Relaxed structures: YInO3/KTa0.5Nb0.5O3 on YInO3(001)

Each layer is strained to the substrate's lattice, and an alloy is one ordered cell. In a superlattice, the layers' middles were held while the interfaces relaxed.

Bulk KTa0.5Nb0.5O3, strained in its (001) plane, started from a⁻a⁻c⁻ tilts (KTa0.5Nb0.5O3), relaxed in r2SCAN:
{"group": "I4/mmm", "cell": {"a": 5.676, "c": 7.972}, "sites": [["K", "4d", 0, 0.5, 0.25], ["Nb", "2b", 0, 0, 0.5], ["O", "4e", 0, 0, 0.2499], ["O", "8h", 0.2497, 0.2497, 0], ["Ta", "2a", 0, 0, 0]]}

A superlattice of the two layers (13 In, 11 K, 5 Nb, 72 O, 6 Ta and 13 Y atoms), relaxed in r2SCAN:
120
Lattice="5.676 0 0 0 5.676 0 0 0 48.1695" pbc="T T T"
O 3.944 0.961 0.053
O 4.728 3.905 0.052
O 0.125 0.007 1.924
K 0.014 2.743 2.068
O 2.729 2.858 2.067
K 2.805 5.592 2.069
O 1.42 1.41 4.041
O 4.258 1.418 3.967
Ta 2.833 2.717 3.965
O 1.401 4.266 4.038
O 4.27 4.272 3.967
Nb 0.009 5.559 4.016
O 2.851 2.849 5.996
K 5.672 2.803 5.994
K 2.842 5.645 5.994
O 5.657 5.673 5.98
Ta 0 0 7.972
O 1.417 1.417 7.972
O 4.259 1.417 7.972
Nb 2.838 2.838 7.972
O 1.417 4.259 7.972
O 4.259 4.259 7.972
O 0 0 9.964
K 2.838 0 9.965
K 0 2.838 9.965
O 2.838 2.838 9.965
Nb 0 0 11.957
O 1.421 1.421 11.957
O 4.255 1.421 11.957
Ta 2.838 2.838 11.957
O 1.421 4.255 11.957
O 4.255 4.255 11.957
O 2.838 2.838 13.95
O 0 0 13.951
K 2.838 0 13.95
K 0 2.838 13.95
Ta 0.099 0.003 15.943
O 1.389 1.417 15.912
Nb 2.924 2.845 15.938
O 1.388 4.26 15.902
O 4.23 1.428 15.976
O 4.224 4.26 15.967
K 2.84 0.034 17.888
O 2.706 2.849 17.931
K 0.034 2.858 17.885
O 0.096 5.655 17.931
O 4.22 1.367 19.702
O 4.359 4.187 19.746
Nb 5.616 0.144 19.941
Ta 2.89 3.004 19.922
O 1.42 1.419 20.123
O 1.613 4.419 20.224
O 3.223 2.615 21.757
O 5.124 5.669 21.807
Y 2.777 0.366 21.967
K 0.053 3.026 21.96
O 1.411 1.509 23.343
O 2.04 4.67 23.492
In 2.882 2.826 23.986
In 0.172 5.611 23.977
O 4.127 1.144 24.444
O 4.662 3.953 24.542
Y 3.027 5.363 25.844
O 0.887 0.392 25.997
Y 5.595 2.494 25.988
O 2.061 3.242 25.968
O 3.973 1.116 27.304
O 4.604 3.937 27.376
In 2.856 2.847 27.975
In 0.024 5.673 27.977
O 1.105 1.747 28.575
O 1.735 4.556 28.63
Y 2.732 0.327 30.004
O 3.656 2.44 29.991
Y 0.12 3.174 29.991
O 4.865 5.288 29.995
O 1.08 1.756 31.426
O 1.758 4.594 31.426
In 0 0 32.017
In 2.838 2.838 32.017
O 3.918 1.082 32.608
O 4.596 3.92 32.608
O 0.806 0.392 34.036
Y 5.575 2.509 34.036
O 2.032 3.23 34.036
Y 2.939 5.347 34.036
O 3.918 1.082 35.464
O 4.596 3.92 35.464
In 0 0 36.055
In 2.838 2.838 36.055
O 1.08 1.756 36.646
O 1.758 4.594 36.646
Y 2.737 0.329 38.074
O 3.644 2.446 38.074
Y 0.101 3.167 38.074
O 4.87 5.284 38.074
O 1.075 1.767 39.505
O 1.745 4.594 39.492
In 0.001 0.01 40.088
In 2.833 2.849 40.089
O 3.924 1.102 40.682
O 4.568 3.957 40.719
O 0.836 0.416 42.094
Y 5.56 2.517 42.107
O 2.028 3.245 42.106
Y 2.963 5.361 42.124
O 3.973 1.109 43.51
O 4.649 3.91 43.591
In 0.059 0.01 44.098
In 2.826 2.842 44.097
O 1.828 4.636 44.692
O 1.113 1.751 44.77
O 3.56 2.507 46.093
O 4.999 5.383 46.128
Y 2.745 0.347 46.183
Y 0.042 3.157 46.159
O 1.09 1.53 47.631
O 1.582 4.526 47.591
In 2.869 2.873 48.133
Ta 5.557 5.655 48.158
